Relaxed structures from a DFT study of the L12 Al3Sc(111) / about 5 Å of melt-quenched TaN / L12 Al3Sc(111) junction

They can include metastable forms and reference structures, such as a clean host or a free molecule. Learned potentials proposed many of the starting structures, and made any amorphous part.

The stack (90 Al, 18 N, 30 Sc and 18 Ta atoms), relaxed in r2SCAN under constraints:
156
Lattice="10.0101 0 0 -5.005 8.669 0 0 0 40" pbc="T T F"
Al 1.668 0 6.5
Sc 6.673 0 6.5
Al -0.834 1.445 6.5
Al 4.171 1.445 6.5
Sc 1.668 2.89 6.5
Al 6.673 2.89 6.5
Al -0.834 4.335 6.5
Al 4.171 4.335 6.5
Sc -3.337 5.779 6.5
Al 1.668 5.779 6.5
Al -0.834 7.224 6.5
Al 4.171 7.224 6.5
Sc 3.337 0 8.859
Al 8.342 0 8.859
Al 0.834 1.445 8.859
Al 5.839 1.445 8.859
Sc -1.668 2.89 8.859
Al 3.337 2.89 8.859
Al 0.834 4.335 8.859
Al 5.839 4.335 8.859
Al -1.668 5.779 8.859
Sc 3.337 5.779 8.859
Al -4.171 7.224 8.859
Al 0.834 7.224 8.859
Al 4.999 0.004 11.195
Al 2.498 1.456 11.231
Al 7.513 1.461 11.21
Al 0.01 2.884 11.235
Al -2.493 4.33 11.211
Al 4.994 5.783 11.245
Al -2.507 7.221 11.203
Al 2.509 7.202 11.226
Sc 9.991 0.002 11.274
Sc 5.002 2.911 11.258
Al 2.505 4.336 11.254
Sc 0.013 5.765 11.251
Al 1.671 0.004 13.533
Sc 6.652 0.016 13.504
Al 4.163 1.456 13.542
Al -0.816 7.218 13.516
Al 6.672 2.896 13.584
Al -0.821 4.297 13.612
Sc -3.289 5.776 13.56
Al 9.191 1.416 13.682
Sc 1.693 2.877 13.679
Al 4.165 4.374 13.726
Al 1.697 5.769 13.696
Al 4.158 7.197 13.674
Al 0.836 7.344 15.841
Sc -1.667 8.594 15.815
Al 8.306 0.018 15.909
Al 5.832 1.384 15.859
Al -1.591 5.743 15.895
Al 5.881 7.126 15.906
Sc 8.232 2.896 16.01
Al 5.753 4.333 15.997
Al 0.836 1.407 16.09
Al 0.706 4.193 16.063
Al 3.483 2.752 16.198
Sc 3.181 5.841 16.374
N -3.463 8.544 17.052
N 7.335 1.337 17.224
N 0.014 2.632 17.329
N 5.235 5.85 17.264
N 1.517 4.995 17.552
N 3.623 3.16 18.131
Ta -0.077 6.195 18.152
Ta -2.951 5.125 18.303
Ta 2.787 1.036 18.443
Ta 2.181 8.238 18.395
Ta 5.702 2.346 18.462
Ta 5.263 7.772 18.57
Ta 8.871 1.876 18.816
Ta 1.474 3.51 18.916
Ta 4.304 4.921 19.127
N 7.55 3.394 19.18
N 3.372 6.788 19.154
N -1.689 6.121 19.58
N 0.665 7.502 19.588
N 4.437 1.11 19.662
N -3.069 8.302 19.733
N 0.087 2.773 20.266
N 2.74 4.307 20.369
Ta -1.157 7.917 20.585
Ta -0.915 4.572 20.733
Ta 6.259 0.622 20.84
Ta 1.618 6.049 20.771
Ta -3.509 6.446 20.849
Ta 1.095 1.116 20.886
Ta 3.626 2.531 20.941
Ta 6.313 3.627 20.891
Ta 3.781 7.886 20.965
N 7.955 0.591 22.212
N 0.618 4.842 22.205
N 5.672 5.046 22.27
N 2.98 6.387 22.406
Al 4.626 0.649 23.13
Al 7.379 2.131 23.175
Al 4.71 6.343 23.239
Al -2.761 7.975 23.16
Al 2.245 2.094 23.313
Al 2.218 4.843 23.284
Al -2.659 4.914 23.26
Sc -0.374 6.432 23.305
Al 2.128 7.868 23.331
Al -0.146 3.482 23.352
Sc -0.272 0.628 23.494
Sc 4.865 3.457 23.498
Al 1.426 0.645 25.749
Sc 6.379 0.648 25.684
Al -1.088 4.967 25.698
Al 3.915 4.976 25.731
Sc -3.612 6.442 25.668
Al 1.376 6.408 25.69
Al -1.121 7.878 25.688
Al 3.874 7.86 25.745
Al -1.101 2.091 25.757
Al 3.897 2.059 25.758
Sc 1.431 3.529 25.767
Al 6.453 3.54 25.767
Sc 3.075 0.633 28.076
Al 8.072 0.638 28.095
Al 0.571 2.081 28.118
Al 5.579 2.078 28.11
Sc -1.923 3.534 28.082
Al 3.084 3.526 28.113
Al 0.566 4.983 28.103
Al 5.579 4.977 28.092
Al -1.941 6.422 28.09
Sc 3.066 6.415 28.068
Al -4.436 7.859 28.103
Al 0.566 7.865 28.087
Sc -0.265 0.641 30.468
Al 4.74 0.641 30.468
Al 2.238 2.086 30.468
Al 7.243 2.086 30.468
Al -0.265 3.53 30.468
Sc 4.74 3.53 30.468
Al -2.767 4.975 30.468
Al 2.238 4.975 30.468
Sc -0.265 6.42 30.468
Al 4.74 6.42 30.468
Al -2.767 7.865 30.468
Al 2.238 7.865 30.468
Al 1.404 0.641 32.827
Sc 6.409 0.641 32.827
Al -1.099 2.086 32.827
Al 3.906 2.086 32.827
Sc 1.404 3.53 32.827
Al 6.409 3.53 32.827
Al -1.099 4.975 32.827
Al 3.906 4.975 32.827
Sc -3.601 6.42 32.827
Al 1.404 6.42 32.827
Al -1.099 7.865 32.827
Al 3.906 7.865 32.827

The stack (90 Al, 18 N, 30 Sc and 18 Ta atoms), relaxed in r2SCAN under constraints:
156
Lattice="10.0101 0 0 -5.005 8.669 0 0 0 40" pbc="T T F"
Al 1.668 0 6.5
Sc 6.673 0 6.5
Al -0.834 1.445 6.5
Al 4.171 1.445 6.5
Sc 1.668 2.89 6.5
Al 6.673 2.89 6.5
Al -0.834 4.335 6.5
Al 4.171 4.335 6.5
Sc -3.337 5.779 6.5
Al 1.668 5.779 6.5
Al -0.834 7.224 6.5
Al 4.171 7.224 6.5
Sc 3.337 0 8.859
Al 8.342 0 8.859
Al 0.834 1.445 8.859
Al 5.839 1.445 8.859
Sc -1.668 2.89 8.859
Al 3.337 2.89 8.859
Al 0.834 4.335 8.859
Al 5.839 4.335 8.859
Al -1.668 5.779 8.859
Sc 3.337 5.779 8.859
Al -4.171 7.224 8.859
Al 0.834 7.224 8.859
Al 7.507 1.435 11.237
Al 2.496 1.457 11.211
Sc 5.002 2.878 11.24
Al 2.497 4.341 11.21
Al 7.505 4.323 11.21
Al 4.994 5.784 11.21
Al -2.493 7.239 11.208
Al 2.502 7.227 11.233
Al 0.009 8.659 11.235
Sc 0 0.015 11.269
Al -0.024 2.893 11.256
Sc -0.012 5.771 11.271
Sc -3.29 5.808 13.513
Al 1.652 0.029 13.605
Al 4.178 1.44 13.605
Sc 1.673 2.917 13.585
Al 6.697 2.879 13.568
Al 4.174 4.343 13.551
Al 1.705 5.77 13.575
Al 4.162 7.207 13.587
Sc 1.685 8.655 13.644
Al 9.169 1.441 13.706
Al -0.84 4.314 13.691
Al -0.771 7.155 13.663
Al 5.839 4.41 15.7
Al 5.82 7.217 15.803
Al 3.347 2.803 15.938
Sc -1.659 8.608 15.905
Al 0.685 4.199 16.008
Sc 3.351 5.572 16.046
Al 0.793 1.532 16.076
Al 5.657 1.522 16.108
Al 0.943 7.221 16.088
Al 3.445 8.55 16.137
Sc 8.087 2.813 16.186
Al -1.886 5.759 16.328
N 2.476 1.605 17.141
N 1.282 5.597 17.091
N 0.061 8.615 17.14
N -0.088 2.865 17.257
N -2.848 7.221 17.304
Ta 5.533 3.631 18.249
Ta 6.717 0.437 18.411
Ta 5.109 6.672 18.383
Ta 1.972 0.25 18.509
N 3.821 5.002 18.463
Ta -0.722 7.255 18.553
Ta -0.552 1.344 18.671
Ta 2.701 3.183 18.73
N 7.441 4.005 18.703
Ta -0.597 4.381 18.713
Ta 2.237 6.4 18.732
N 3.609 8.072 18.974
N 0.902 3.328 19.69
N 0.38 5.996 19.743
N 2.817 1.452 19.94
N -3.769 7.431 19.982
Ta -2.919 5.536 20.115
Ta 7.599 2.595 20.301
N 6.496 0.868 20.434
Ta 4.718 1.929 20.472
Ta 4.212 4.875 20.697
N 2.66 6.489 20.84
N 9.175 1.273 20.894
Ta 0.767 7.755 20.948
Ta 4.454 7.79 20.936
Ta -2.101 8.233 21.034
Ta 1.117 1.855 21.083
Ta 1.386 4.785 21.112
N -2.225 6.197 21.957
N 4.639 3.079 22.135
Al -1.289 4.51 22.242
N 4.712 6.149 22.365
Al 6.404 3.101 23.032
Sc 8.83 1.506 23.144
Al 3.73 1.574 23.181
Al 6.374 5.946 23.244
Al 1.337 0.224 23.383
Al 1.214 3.152 23.446
Al 6.33 0.134 23.539
Sc -1.137 7.289 23.501
Sc 3.795 4.466 23.582
Al 1.291 5.959 23.563
Al 3.769 7.35 23.576
Sc 7.141 4.485 25.643
Al 7.199 1.598 25.721
Al -0.372 3.018 25.727
Al -2.872 7.382 25.743
Al 4.69 0.156 25.806
Al 9.7 0.17 25.775
Sc 2.206 1.63 25.786
Al 4.698 3.022 25.833
Al -0.345 5.89 25.829
Al 2.142 4.475 25.906
Al 4.676 5.931 25.895
Sc 2.172 7.343 25.885
Al 0.486 1.602 28.15
Sc 5.516 1.59 28.146
Al 8.001 3.04 28.142
Al 3 0.158 28.18
Al 8.021 0.17 28.175
Al 3.007 3.038 28.189
Sc 0.483 4.474 28.18
Al 5.517 4.481 28.171
Al -2.017 5.918 28.16
Al 3.014 5.926 28.212
Al 0.478 7.368 28.183
Sc 5.52 7.387 28.161
Al 1.334 0.151 30.546
Al 6.339 0.151 30.546
Al 3.837 1.596 30.546
Sc 8.842 1.596 30.546
Al 1.334 3.041 30.546
Al 6.339 3.041 30.546
Al -1.168 4.486 30.546
Sc 3.837 4.486 30.546
Al 1.334 5.931 30.546
Al 6.339 5.931 30.546
Sc -1.168 7.375 30.546
Al 3.837 7.375 30.546
Al 4.671 0.151 32.906
Al 9.676 0.151 32.906
Sc 2.168 1.596 32.906
Al 7.173 1.596 32.906
Al -0.334 3.041 32.906
Al 4.671 3.041 32.906
Al 2.168 4.486 32.906
Sc 7.173 4.486 32.906
Al -0.334 5.931 32.906
Al 4.671 5.931 32.906
Al -2.837 7.375 32.906
Sc 2.168 7.375 32.906

The stack (90 Al, 18 N, 30 Sc and 18 Ta atoms), relaxed in r2SCAN under constraints:
156
Lattice="10.0101 0 0 -5.005 8.669 0 0 0 40" pbc="T T F"
Al 1.668 0 6.5
Sc 6.673 0 6.5
Al -0.834 1.445 6.5
Al 4.171 1.445 6.5
Sc 1.668 2.89 6.5
Al 6.673 2.89 6.5
Al -0.834 4.335 6.5
Al 4.171 4.335 6.5
Sc -3.337 5.779 6.5
Al 1.668 5.779 6.5
Al -0.834 7.224 6.5
Al 4.171 7.224 6.5
Sc 3.337 0 8.859
Al 8.342 0 8.859
Al 0.834 1.445 8.859
Al 5.839 1.445 8.859
Sc -1.668 2.89 8.859
Al 3.337 2.89 8.859
Al 0.834 4.335 8.859
Al 5.839 4.335 8.859
Al -1.668 5.779 8.859
Sc 3.337 5.779 8.859
Al -4.171 7.224 8.859
Al 0.834 7.224 8.859
Al 4.983 0.002 11.22
Al 7.52 1.464 11.202
Al 0.013 2.891 11.236
Al 2.503 4.317 11.239
Al 7.505 4.334 11.234
Sc -0.011 5.783 11.231
Al 4.995 5.768 11.245
Al -2.522 7.215 11.219
Al 2.504 7.224 11.203
Sc 5.002 8.658 11.243
Al 2.499 1.444 11.258
Sc 5.003 2.886 11.274
Sc 6.678 0.063 13.519
Al 1.708 5.765 13.509
Al -0.798 1.455 13.561
Al 6.694 2.922 13.604
Al -0.834 4.364 13.597
Al -0.861 7.218 13.561
Al 4.17 7.222 13.612
Al -3.356 8.657 13.62
Al 4.182 1.438 13.661
Sc 1.707 2.887 13.703
Al 4.185 4.338 13.668
Sc 6.647 5.785 13.65
Al 0.851 7.229 15.658
Al 3.331 8.647 15.784
Sc -1.566 2.917 15.922
Al 0.757 4.55 15.936
Al 0.771 1.358 16.048
Sc 3.278 5.801 16.02
Sc -1.665 8.486 15.973
Al 5.826 4.393 16.102
Al 5.99 1.235 16.182
Al 3.282 2.73 16.242
Al -1.768 5.753 16.172
Al 5.705 7.278 16.412
N 5.167 2.802 16.92
N 7.446 4.349 17.211
N 0.251 8.268 17.155
N 4.941 5.678 17.414
N -2.582 7.174 17.379
N 2.711 2.263 18.224
Ta 1.259 6.557 18.214
Ta 9.031 0.921 18.278
Ta 0.913 3.267 18.35
Ta 1.808 0.315 18.518
Ta 6.778 2.833 18.532
Ta 3.993 4.004 18.474
Ta 6.728 5.677 18.772
Ta 4.921 0.429 18.956
Ta 4.209 6.9 19.07
N 0.418 5.088 19.216
N -1.045 2.65 19.338
N 4.992 2.407 19.529
N 0.147 0.034 19.907
N 3.261 0.147 20.1
N -1.97 6.31 20.169
N 6.745 4.12 20.351
Ta -1.128 4.39 20.352
Ta 3.128 2.281 20.527
Ta 1.999 8.142 20.451
Ta 1.944 5.113 20.815
Ta 0.244 1.837 20.912
N 3.365 6.671 21.026
Ta -3.4 7.727 21.069
Ta 6.284 2.31 21.199
Ta 4.925 5.181 21.182
Ta -0.559 7.187 21.169
N 1.772 3.046 21.88
N -0.058 5.192 22.007
N 7.283 0.736 22.134
N 4.569 1.942 22.193
Sc 3.232 7.606 23.074
Al 5.54 0.403 23.189
Al 0.571 3.572 23.23
Al 8.292 1.913 23.292
Sc -1.955 4.816 23.33
Al 0.606 0.433 23.449
Sc 2.953 1.932 23.474
Al 5.432 3.445 23.49
Al 3.172 4.834 23.501
Al 0.686 6.274 23.464
Al 5.697 6.325 23.503
Al -1.895 7.725 23.522
Al 8.921 0.479 25.697
Al -1.083 3.393 25.716
Al 1.482 7.748 25.685
Al 3.963 0.502 25.766
Al 1.365 1.939 25.781
Sc 6.45 1.964 25.778
Al 3.917 3.369 25.797
Sc 1.431 4.81 25.777
Al 6.445 4.841 25.791
Al -1.055 6.252 25.753
Al 3.934 6.292 25.755
Sc -3.548 7.732 25.861
Al 7.277 0.502 28.131
Sc -0.248 1.949 28.104
Al 7.275 3.393 28.139
Al -0.233 4.839 28.143
Sc 4.77 4.839 28.125
Al 2.275 6.289 28.128
Sc -0.225 7.729 28.096
Al 2.273 0.513 28.157
Al 4.789 1.949 28.154
Al 2.258 3.396 28.159
Al -2.731 6.277 28.161
Al 4.766 7.729 28.155
Al 0.603 0.505 30.508
Al 5.608 0.505 30.508
Sc 3.105 1.95 30.508
Al 8.11 1.95 30.508
Al 0.603 3.394 30.508
Al 5.608 3.394 30.508
Sc -1.9 4.839 30.508
Al 3.105 4.839 30.508
Al 0.603 6.284 30.508
Al 5.608 6.284 30.508
Al -1.9 7.729 30.508
Sc 3.105 7.729 30.508
Al 3.939 0.505 32.867
Al 8.944 0.505 32.867
Al 1.437 1.95 32.867
Sc 6.442 1.95 32.867
Al -1.066 3.394 32.867
Al 3.939 3.394 32.867
Sc 1.437 4.839 32.867
Al 6.442 4.839 32.867
Al -1.066 6.284 32.867
Al 3.939 6.284 32.867
Sc -3.568 7.729 32.867
Al 1.437 7.729 32.867

One of the parted halves (54 Al, 18 N, 18 Sc and 18 Ta atoms), relaxed in r2SCAN with the first 24 atoms held:
108
Lattice="10.0101 0 0 -5.005 8.669 0 0 0 40" pbc="T T F"
Al 1.668 0 6.5
Sc 6.673 0 6.5
Al -0.834 1.445 6.5
Al 4.171 1.445 6.5
Sc 1.668 2.89 6.5
Al 6.673 2.89 6.5
Al -0.834 4.335 6.5
Al 4.171 4.335 6.5
Sc -3.337 5.779 6.5
Al 1.668 5.779 6.5
Al -0.834 7.224 6.5
Al 4.171 7.224 6.5
Sc 3.337 0 8.859
Al 8.342 0 8.859
Al 0.834 1.445 8.859
Al 5.839 1.445 8.859
Sc -1.668 2.89 8.859
Al 3.337 2.89 8.859
Al 0.834 4.335 8.859
Al 5.839 4.335 8.859
Al -1.668 5.779 8.859
Sc 3.337 5.779 8.859
Al -4.171 7.224 8.859
Al 0.834 7.224 8.859
Al 4.999 0.008 11.193
Al 2.495 1.458 11.231
Al 7.517 1.468 11.226
Al 0.007 2.882 11.245
Al -2.49 4.329 11.218
Sc 0.013 5.764 11.239
Al 4.995 5.782 11.243
Al -2.51 7.221 11.199
Al 2.51 7.208 11.212
Sc 9.986 0.004 11.273
Sc 5.009 2.911 11.265
Al 2.504 4.328 11.253
Al 1.667 0.005 13.516
Sc 6.648 0.001 13.498
Al 4.164 1.458 13.542
Al -0.814 7.205 13.504
Al 6.706 2.887 13.642
Al -0.845 4.273 13.613
Sc -3.297 5.779 13.56
Al 1.713 5.77 13.648
Al -0.823 1.425 13.734
Sc 1.682 2.867 13.7
Al 4.176 4.353 13.714
Al 4.158 7.204 13.659
Al 5.833 1.369 15.842
Al 0.828 7.316 15.819
Sc -1.686 8.58 15.771
Al 8.303 0.025 15.913
Al 0.82 4.409 15.904
Al -1.595 5.735 15.884
Al 5.872 7.127 15.892
Al 5.761 4.291 15.982
Al 0.872 1.506 16.24
Al 3.463 2.746 16.22
Sc 8.326 2.904 16.285
Sc 3.239 5.855 16.271
N -3.496 8.522 17.042
N 5.228 5.832 17.248
N 7.323 1.239 17.253
N 1.627 4.869 17.572
N -0.041 2.408 17.657
Ta 0.004 6.062 18.09
N 3.624 3.038 18.202
Ta 7.028 5.117 18.272
Ta 2.843 0.957 18.38
Ta 5.712 2.29 18.422
Ta 2.245 8.144 18.38
Ta 5.279 7.689 18.588
Ta 1.446 3.352 18.914
N 7.581 3.385 19.042
Ta 4.245 4.818 19.076
Ta 8.79 1.755 19.195
N 3.407 6.72 19.245
N -1.631 6.037 19.497
N 0.727 7.444 19.516
N 4.536 0.987 19.583
N -2.98 8.185 19.639
N 0.179 2.669 20.49
N 2.77 4.188 20.485
Ta -1.074 7.791 20.501
Ta -0.886 4.547 20.68
Ta 1.647 6.057 20.728
Ta 6.366 3.556 20.811
Ta -3.463 6.341 20.812
Ta 6.349 0.592 20.876
Ta 1.231 0.868 20.932
Ta 3.713 2.371 20.895
Ta 3.852 7.903 21.047
N 0.778 4.746 22.244
N 5.742 4.945 22.297
N 3.077 6.305 22.31
Al 0.357 2.941 22.543
Al 2.683 4.42 22.53
N 8.03 0.394 22.618
Al 7.849 2.275 22.617
Al 4.602 0.405 22.948
Al -2.694 7.797 23.013
Al -2.595 4.844 23.231
Sc -0.293 6.216 23.184
Al 4.742 6.217 23.286
Al 2.033 7.646 23.301
Al 2.469 1.788 23.467
Sc 5.108 3.233 23.487
Sc -0.179 0.467 23.695

One of the parted halves (36 Al and 12 Sc atoms), relaxed in r2SCAN with the first 24 atoms held:
48
Lattice="10.0101 0 0 -5.005 8.669 0 0 0 40" pbc="T T F"
Sc -0.265 0.641 30.468
Al 4.74 0.641 30.468
Al 2.238 2.086 30.468
Al 7.243 2.086 30.468
Al -0.265 3.53 30.468
Sc 4.74 3.53 30.468
Al -2.767 4.975 30.468
Al 2.238 4.975 30.468
Sc -0.265 6.42 30.468
Al 4.74 6.42 30.468
Al -2.767 7.865 30.468
Al 2.238 7.865 30.468
Al 1.404 0.641 32.827
Sc 6.409 0.641 32.827
Al -1.099 2.086 32.827
Al 3.906 2.086 32.827
Sc 1.404 3.53 32.827
Al 6.409 3.53 32.827
Al -1.099 4.975 32.827
Al 3.906 4.975 32.827
Sc -3.601 6.42 32.827
Al 1.404 6.42 32.827
Al -1.099 7.865 32.827
Al 3.906 7.865 32.827
Al 1.37 0.641 25.63
Al -1.085 2.059 25.63
Al 3.92 2.112 25.628
Al 6.376 3.53 25.631
Al 3.92 4.949 25.628
Al -1.085 5.002 25.629
Al 1.37 6.42 25.63
Al -1.085 7.838 25.628
Al 3.92 7.892 25.628
Sc 6.407 0.641 25.772
Sc 1.402 3.53 25.772
Sc -3.603 6.42 25.772
Sc 3.07 0.641 28.112
Al 8.106 0.641 28.072
Al 0.552 2.057 28.067
Al 5.557 2.114 28.067
Sc -1.935 3.53 28.113
Al 3.101 3.53 28.072
Al 5.557 4.947 28.067
Al 0.552 5.003 28.067
Al -1.904 6.42 28.071
Sc 3.07 6.42 28.112
Al 0.552 7.837 28.067
Al -4.453 7.893 28.067

One of the parted halves (54 Al, 18 N, 18 Sc and 18 Ta atoms), relaxed in r2SCAN with the first 24 atoms held:
108
Lattice="10.0101 0 0 -5.005 8.669 0 0 0 40" pbc="T T F"
Al 1.668 0 6.5
Sc 6.673 0 6.5
Al -0.834 1.445 6.5
Al 4.171 1.445 6.5
Sc 1.668 2.89 6.5
Al 6.673 2.89 6.5
Al -0.834 4.335 6.5
Al 4.171 4.335 6.5
Sc -3.337 5.779 6.5
Al 1.668 5.779 6.5
Al -0.834 7.224 6.5
Al 4.171 7.224 6.5
Sc 3.337 0 8.859
Al 8.342 0 8.859
Al 0.834 1.445 8.859
Al 5.839 1.445 8.859
Sc -1.668 2.89 8.859
Al 3.337 2.89 8.859
Al 0.834 4.335 8.859
Al 5.839 4.335 8.859
Al -1.668 5.779 8.859
Sc 3.337 5.779 8.859
Al -4.171 7.224 8.859
Al 0.834 7.224 8.859
Al 7.507 1.433 11.233
Al 2.496 1.456 11.214
Sc 5.002 2.878 11.239
Al 2.497 4.34 11.212
Al 7.504 4.327 11.209
Al 4.994 5.784 11.212
Al -2.494 7.239 11.21
Al 2.503 7.225 11.233
Al 0.009 8.659 11.237
Sc 0.002 0.014 11.269
Al -0.022 2.894 11.254
Sc -0.012 5.773 11.27
Al 4.175 4.341 13.55
Sc -3.287 5.811 13.523
Al 1.654 0.03 13.612
Al 4.178 1.441 13.609
Sc 1.671 2.915 13.591
Al 6.695 2.881 13.554
Al 1.709 5.77 13.57
Al 4.164 7.208 13.59
Sc 1.686 8.656 13.643
Al 9.171 1.436 13.689
Al -0.835 4.319 13.682
Al -0.769 7.16 13.671
Al 5.849 4.394 15.698
Al 5.821 7.219 15.822
Al 3.344 2.806 15.945
Sc -1.662 8.612 15.918
Al 0.687 4.206 16.004
Sc 3.37 5.57 16.046
Al 0.792 1.536 16.081
Al 5.663 1.524 16.107
Sc 8.111 2.806 16.109
Al 0.939 7.242 16.088
Al 3.427 8.554 16.144
Al -1.895 5.764 16.366
N 1.296 5.612 17.058
N 0.055 8.631 17.15
N 2.468 1.616 17.157
N -0.116 2.888 17.256
N -2.846 7.232 17.329
Ta 5.52 3.653 18.255
Ta 6.7 0.464 18.434
Ta 5.106 6.71 18.406
Ta 1.977 0.268 18.531
N 3.832 5.023 18.478
Ta -0.571 1.355 18.649
Ta -0.717 7.292 18.591
Ta 2.73 3.187 18.733
Ta -0.623 4.404 18.726
Ta 2.235 6.423 18.694
N 7.402 4.124 18.767
N 3.598 8.092 18.965
N 0.915 3.362 19.67
N 0.373 6.018 19.731
N 2.803 1.46 19.975
N -3.772 7.497 20.029
Ta -3.024 5.566 20.233
Ta 7.553 2.644 20.251
N 6.527 0.867 20.486
Ta 4.719 1.918 20.52
Ta 4.219 4.868 20.748
N 9.154 1.305 20.816
N 2.644 6.505 20.773
Ta 4.417 7.766 20.947
Ta 0.839 7.751 21.014
Ta 1.083 1.874 21.073
Ta 1.39 4.816 21.06
Ta -2.067 8.242 21.081
N -2.276 6.282 22.092
N 4.408 3.099 22.171
Al -1.191 4.611 22.187
N 4.438 6.196 22.492
Al 6.288 3.352 22.642
Sc 8.513 1.451 22.844
Al 3.449 1.574 23.17
Al 6.17 5.968 23.192
Al 1.056 0.199 23.394
Al 1.003 3.17 23.439
Al 3.278 7.412 23.503
Sc 3.587 4.496 23.577
Al 0.997 5.986 23.608
Al 5.918 0.245 23.718
Sc -1.465 7.308 23.761

One of the parted halves (54 Al, 18 N, 18 Sc and 18 Ta atoms), relaxed in r2SCAN with the first 24 atoms held:
108
Lattice="10.0101 0 0 -5.005 8.669 0 0 0 40" pbc="T T F"
Al 1.668 0 6.5
Sc 6.673 0 6.5
Al -0.834 1.445 6.5
Al 4.171 1.445 6.5
Sc 1.668 2.89 6.5
Al 6.673 2.89 6.5
Al -0.834 4.335 6.5
Al 4.171 4.335 6.5
Sc -3.337 5.779 6.5
Al 1.668 5.779 6.5
Al -0.834 7.224 6.5
Al 4.171 7.224 6.5
Sc 3.337 0 8.859
Al 8.342 0 8.859
Al 0.834 1.445 8.859
Al 5.839 1.445 8.859
Sc -1.668 2.89 8.859
Al 3.337 2.89 8.859
Al 0.834 4.335 8.859
Al 5.839 4.335 8.859
Al -1.668 5.779 8.859
Sc 3.337 5.779 8.859
Al -4.171 7.224 8.859
Al 0.834 7.224 8.859
Al 4.981 0.003 11.21
Al 7.524 1.471 11.196
Al 0.013 2.893 11.242
Al 2.505 4.312 11.237
Al 7.504 4.337 11.245
Sc -0.008 5.779 11.228
Al -2.526 7.212 11.22
Al 2.511 7.218 11.194
Sc 5 8.661 11.244
Al 2.499 1.445 11.261
Sc 5.007 2.885 11.284
Al 4.999 5.766 11.252
Sc 6.687 0.064 13.48
Al 1.717 5.759 13.496
Al -0.857 7.22 13.529
Al -0.8 1.467 13.571
Al 6.69 2.925 13.636
Al -0.84 4.362 13.61
Al 4.173 7.216 13.609
Al -3.357 8.661 13.607
Al 4.184 1.442 13.667
Sc 1.708 2.896 13.72
Al 4.192 4.329 13.687
Sc 6.648 5.789 13.688
Al 0.864 7.238 15.595
Al 3.331 8.64 15.756
Sc -1.669 8.458 15.936
Al 0.76 1.354 16.041
Sc -1.591 2.934 15.968
Al 0.725 4.585 15.954
Sc 3.271 5.783 16.026
Al 6.004 1.276 16.139
Al 5.785 4.333 16.163
Al 3.249 2.664 16.344
Al -1.797 5.74 16.273
Al 5.716 7.231 16.396
N 5.135 2.74 17.032
N 0.277 8.32 17.048
N 7.378 4.327 17.251
N -2.596 7.158 17.443
N 4.915 5.662 17.475
Ta 1.247 6.698 18.17
Ta 8.931 0.898 18.269
N 2.652 2.332 18.299
Ta 1.818 0.355 18.425
Ta 0.891 3.429 18.389
Ta 3.951 4.048 18.542
Ta 6.755 2.835 18.684
Ta 4.872 0.535 18.803
Ta 6.69 5.653 18.862
Ta 4.21 6.934 19.094
N -1.037 2.717 19.152
N 0.308 5.354 19.304
N 4.923 2.456 19.623
N 0.135 0.058 19.845
N 3.289 0.047 19.974
Ta -1.157 4.342 20.324
Ta 2.077 8.528 20.315
Ta 3.039 2.228 20.528
N 6.614 4.185 20.545
N -2.144 6.238 20.497
Ta -0.369 7.069 20.664
Ta 0.247 1.873 20.793
Ta 1.953 5.091 20.803
N 3.236 6.864 21.015
Ta -3.394 7.839 21.035
Ta 4.78 5.355 21.243
Ta 5.992 2.474 21.428
N 1.726 3.111 21.828
N -0.035 5.3 21.953
N 4.245 1.755 22.164
N 6.961 0.847 22.349
Sc -2.359 5.217 22.61
Al 5.156 0.181 22.729
Sc 3.026 7.741 22.928
Al 8.327 2.066 22.996
Al 0.433 3.743 23.067
Al 0.476 0.531 23.454
Sc 2.833 2.21 23.504
Al 0.327 6.392 23.543
Al 5.505 6.607 23.684
Al 5.291 3.999 23.771
Al 2.96 5.104 23.848
Al -2.093 7.836 23.8

One of the parted halves (36 Al and 12 Sc atoms), relaxed in r2SCAN with the first 24 atoms held:
48
Lattice="10.0101 0 0 -5.005 8.669 0 0 0 40" pbc="T T F"
Al 0.603 0.505 30.508
Al 5.608 0.505 30.508
Sc 3.105 1.95 30.508
Al 8.11 1.95 30.508
Al 0.603 3.394 30.508
Al 5.608 3.394 30.508
Sc -1.9 4.839 30.508
Al 3.105 4.839 30.508
Al 0.603 6.284 30.508
Al 5.608 6.284 30.508
Al -1.9 7.729 30.508
Sc 3.105 7.729 30.508
Al 3.939 0.505 32.867
Al 8.944 0.505 32.867
Al 1.437 1.95 32.867
Sc 6.442 1.95 32.867
Al -1.066 3.394 32.867
Al 3.939 3.394 32.867
Sc 1.437 4.839 32.867
Al 6.442 4.839 32.867
Al -1.066 6.284 32.867
Al 3.939 6.284 32.867
Sc -3.568 7.729 32.867
Al 1.437 7.729 32.867
Al 3.925 0.531 25.669
Al 8.93 0.478 25.669
Al 1.469 1.949 25.67
Al -1.08 3.421 25.668
Al 3.925 3.368 25.669
Al 6.474 4.839 25.669
Al -1.08 6.258 25.669
Al 3.925 6.31 25.668
Al 1.469 7.729 25.669
Sc 6.443 1.949 25.812
Sc 1.438 4.839 25.812
Sc -3.567 7.729 25.812
Al 2.288 0.533 28.107
Al 7.294 0.476 28.107
Al 4.744 1.95 28.111
Al 2.288 3.366 28.107
Al 7.294 3.423 28.107
Al -0.261 4.839 28.111
Al -2.717 6.256 28.107
Al 2.288 6.312 28.107
Al 4.744 7.729 28.111
Sc -0.23 1.949 28.153
Sc 4.775 4.839 28.153
Sc -0.23 7.729 28.153
